Relaxed crystal structures

DyTa7O19 (P-6c2), relaxed in r2SCAN:
{"group": "P-6c2", "cell": {"a": 6.21, "c": 19.89}, "sites": [["Dy", "2a", 0, 0, 0], ["Ta", "2c", "1/3", "2/3", 0], ["Ta", "12l", 0.0268, 0.3333, 0.1557], ["O", "4g", 0, 0, 0.1309], ["O", "4h", "1/3", "2/3", 0.1663], ["O", "6k", 0.0448, 0.2897, 0.25], ["O", "12l", 0.0963, 0.3776, 0.0558], ["O", "12l", 0.4204, 0.0869, 0.6533]]}

DyTaN2 (P63/mmc), relaxed in r2SCAN:
{"group": "P6_3/mmc", "cell": {"a": 3.169, "c": 11.071}, "sites": [["Dy", "2a", 0, 0, 0], ["Ta", "2d", "1/3", "2/3", 0.75], ["N", "4f", "1/3", "2/3", 0.1333]]}

DyTaN2 (Pnma), relaxed in r2SCAN:
{"group": "Pnma", "cell": {"a": 5.646, "b": 3.222, "c": 10.985}, "sites": [["Dy", "4c", 0.0888, 0.25, 0.1362], ["Ta", "4c", 0.4196, 0.25, 0.8857], ["N", "4c", 0.1631, 0.25, 0.7577], ["N", "4c", 0.742, 0.25, 0.003]]}

CaDy2Ta2WN6 (Cmcm), relaxed in r2SCAN:
{"group": "Cmcm", "cell": {"a": 9.367, "b": 5.416, "c": 11.135}, "sites": [["Ca", "4a", 0, 0, 0], ["Dy", "8e", 0.3333, 0, 0], ["W", "4c", 0, 0.3318, 0.25], ["Ta", "8g", 0.166, 0.8341, 0.25], ["N", "8f", 0, 0.6643, 0.135], ["N", "16h", 0.1679, 0.1679, 0.1353]]}

CaDyLuTa2WN6 (C2221), relaxed in r2SCAN:
{"group": "C222_1", "cell": {"a": 9.337, "b": 5.396, "c": 11.059}, "sites": [["Ca", "4a", -0.0001, 0, 0], ["Dy", "4a", 0.3333, 0, 0], ["Lu", "4a", 0.6667, 0, 0], ["W", "4b", 0, 0.3314, 0.25], ["Ta", "8c", 0.1659, 0.8343, 0.25], ["N", "8c", 0.0023, 0.6621, 0.1336], ["N", "8c", 0.1677, 0.1724, 0.1339], ["N", "8c", 0.8298, 0.1655, 0.1339]]}

DySc2Ta3N6 (P63/mcm), relaxed in r2SCAN:
{"group": "P6_3/mcm", "cell": {"a": 5.369, "c": 10.755}, "sites": [["Dy", "2b", 0, 0, 0], ["Sc", "4d", "1/3", "2/3", 0], ["Ta", "6g", 0.3323, 0, 0.25], ["N", "12k", 0.6556, 0, 0.1273]]}

CaDyTaWN4 (Pmma), relaxed in r2SCAN:
{"group": "Pmma", "cell": {"a": 11.195, "b": 3.103, "c": 5.351}, "sites": [["Dy", "2a", 0, 0, 0], ["Ca", "2d", 0, 0.5, 0.5], ["W", "2e", 0.25, 0, 0.6651], ["Ta", "2f", 0.25, 0.5, 0.1668], ["N", "4i", 0.1363, 0, 0.3329], ["N", "4j", 0.1363, 0.5, 0.8332]]}

EuDy2Ta2WN6 (Cmcm), relaxed in r2SCAN:
{"group": "Cmcm", "cell": {"a": 9.426, "b": 5.442, "c": 11.285}, "sites": [["Eu", "4a", 0, 0, 0], ["Dy", "8e", 0.3333, 0, 0], ["W", "4c", 0, 0.3307, 0.25], ["Ta", "8g", 0.1657, 0.835, 0.25], ["N", "8f", 0, 0.6588, 0.1374], ["N", "16h", 0.1705, 0.1709, 0.1377]]}

Dy2MgTa2WN6 (Cmcm), relaxed in r2SCAN:
{"group": "Cmcm", "cell": {"a": 9.238, "b": 5.359, "c": 10.975}, "sites": [["Mg", "4a", 0, 0, 0], ["Dy", "8e", 0.3331, 0, 0], ["W", "4c", 0, 0.3339, 0.25], ["Ta", "8g", 0.1668, 0.8324, 0.25], ["N", "8f", 0, 0.6774, 0.1316], ["N", "16h", 0.1605, 0.1609, 0.1317]]}

DyTa3S6 (P6322), relaxed in r2SCAN:
{"group": "P6_322", "cell": {"a": 5.782, "c": 13.799}, "sites": [["Dy", "2c", "1/3", "2/3", 0.25], ["Ta", "2a", 0, 0, 0], ["Ta", "4f", "1/3", "2/3", 0.9999], ["S", "12i", 0.3328, 0.0035, 0.1138]]}

CaDy2Ta2WN6 (Pnma), relaxed in r2SCAN:
{"group": "Pnma", "cell": {"a": 5.639, "b": 9.584, "c": 10.953}, "sites": [["Ca", "4c", 0.085, 0.25, 0.1355], ["Dy", "8d", 0.0871, 0.5829, 0.1346], ["W", "4c", 0.4238, 0.25, 0.8796], ["Ta", "8d", 0.4195, 0.5813, 0.8849], ["N", "4c", 0.1642, 0.25, 0.7545], ["N", "8d", 0.1668, 0.5806, 0.7579], ["N", "4c", 0.7296, 0.25, 0.0053], ["N", "8d", 0.7359, 0.5805, 0.0054]]}

CaDy2Ta2WN6 (C2221), relaxed in r2SCAN:
{"group": "C222_1", "cell": {"a": 9.375, "b": 5.41, "c": 11.136}, "sites": [["Dy", "4a", -0.0003, 0, 0], ["Ca", "4a", 0.3329, 0, 0], ["Dy", "4a", 0.6663, 0, 0], ["W", "4b", 0, 0.334, 0.25], ["Ta", "8c", 0.1671, 0.8331, 0.25], ["N", "8c", 0.0006, 0.6678, 0.1349], ["N", "8c", 0.1654, 0.1673, 0.1354], ["N", "8c", 0.8332, 0.165, 0.1352]]}
